Relaxed crystal structures

Ba2Bi6O8Se3 (P-4m2), relaxed in BEEF-vdW:
{"group": "P-4m2", "cell": {"a": 5.709, "c": 13.319}, "sites": [["Se", "1a", 0, 0, 0], ["Ba", "2g", 0, 0.5, 0.148], ["Bi", "2g", 0, 0.5, 0.8126], ["O", "8l", 0.2609, 0.2432, 0.2671], ["Bi", "2e", 0, 0, 0.3597], ["Bi", "2f", 0.5, 0.5, 0.3619], ["Se", "2g", 0, 0.5, 0.4905]]}

BaBi3O4SeCl (P4/nmm), relaxed in r2SCAN:
{"group": "P4/nmm", "origin": 1, "cell": {"a": 5.625, "c": 12.831}, "sites": [["Cl", "2a", 0, 0, 0], ["Ba", "2c", 0, 0.5, 0.1364], ["Bi", "2c", 0, 0.5, 0.817], ["O", "8j", 0.2595, 0.7595, 0.2632], ["Bi", "4f", 0, 0, 0.3589], ["Se", "2c", 0, 0.5, 0.4904]]}

BaBi3O4SeI (Pmn21), relaxed in r2SCAN:
{"group": "Pmn2_1", "cell": {"a": 5.8, "b": 13.489, "c": 5.844}, "sites": [["Ba", "2a", 0, 0.162, 0], ["Bi", "2a", 0, 0.3622, 0.4618], ["Bi", "2a", 0, 0.6356, 0.4569], ["Bi", "2a", 0, 0.8015, 0.0016], ["O", "4b", 0.2309, 0.727, 0.2488], ["O", "4b", 0.2451, 0.7269, 0.7748], ["Se", "2a", 0, 0.4923, 0.0709], ["I", "2a", 0, 0.0007, 0.5014]]}

BaBi3O4TeI (Pmn21), relaxed in r2SCAN:
{"group": "Pmn2_1", "cell": {"a": 5.832, "b": 13.672, "c": 5.872}, "sites": [["Ba", "2a", 0, 0.159, 0], ["Bi", "2a", 0, 0.3537, 0.4702], ["Bi", "2a", 0, 0.6436, 0.4652], ["Bi", "2a", 0, 0.8061, 0.0015], ["O", "4b", 0.2312, 0.7326, 0.2461], ["O", "4b", 0.2436, 0.7325, 0.7739], ["Te", "2a", 0, 0.4911, 0.0446], ["I", "2a", 0, 0.0005, 0.5013]]}

BaBi3O4SeI (P4/nmm), relaxed in r2SCAN:
{"group": "P4/nmm", "origin": 2, "cell": {"a": 5.701, "c": 13.391}, "sites": [["Ba", "2c", 0.25, 0.25, 0.1174], ["Bi", "2c", 0.25, 0.25, 0.843], ["Bi", "4f", 0.75, 0.25, 0.3254], ["O", "8j", 0.011, 0.011, 0.7509], ["Se", "2a", 0.75, 0.25, 0], ["I", "2c", 0.25, 0.25, 0.4924]]}

BaBi3O4SeBr (P4/nmm), relaxed in r2SCAN:
{"group": "P4/nmm", "origin": 2, "cell": {"a": 5.654, "c": 13.025}, "sites": [["Ba", "2c", 0.25, 0.25, 0.1213], ["Bi", "2c", 0.25, 0.25, 0.8377], ["Bi", "4f", 0.75, 0.25, 0.3375], ["O", "8j", 0.0104, 0.0104, 0.7422], ["Se", "2a", 0.75, 0.25, 0], ["Br", "2c", 0.25, 0.25, 0.4925]]}

BaBi3O4SeI (C2/m), relaxed in r2SCAN:
{"group": "C2/m", "cell": {"a": 19.154, "b": 4.081, "c": 16.645, "beta": 134.35}, "sites": [["Ba", "4i", 0.166, 0, 0.1234], ["Bi", "4i", 0.1634, 0, 0.37], ["Bi", "4i", 0.1484, 0, 0.5799], ["Bi", "4i", 0.1645, 0, 0.8704], ["O", "4i", 0.769, 0, 0.1883], ["O", "4i", 0.7469, 0, 0.4415], ["O", "4i", 0.751, 0, 0.6685], ["O", "4i", 0.7348, 0, 0.9403], ["I", "4i", 0.5087, 0, 0.1302], ["Se", "4i", 0.5384, 0, 0.4064]]}

BaBi3O4SeI (Pm), relaxed in r2SCAN:
{"group": "Pm", "cell": {"a": 5.841, "b": 5.686, "c": 13.613, "beta": 91.25}, "sites": [["I", "1b", 0, 0.5, 0.003], ["I", "1a", 0.4993, 0, 0.9994], ["Ba", "1a", 0.0085, 0, 0.1684], ["Bi", "1b", 0.5108, 0.5, 0.2047], ["O", "2c", 0.2867, 0.2498, 0.2788], ["O", "2c", 0.7419, 0.2497, 0.2792], ["Ba", "1b", 0.0209, 0.5, 0.3932], ["Bi", "1a", 0.518, 0, 0.3551], ["Se", "1a", 0.0028, 0, 0.5449], ["Se", "1b", 0.506, 0.5, 0.5504], ["Bi", "1b", 0.9219, 0.5, 0.6618], ["Bi", "1a", 0.4127, 0, 0.648], ["O", "2c", 0.2312, 0.2427, 0.7579], ["O", "2c", 0.7375, 0.2584, 0.762], ["Bi", "1a", 0.9772, 0, 0.8342], ["Bi", "1b", 0.4718, 0.5, 0.8336]]}
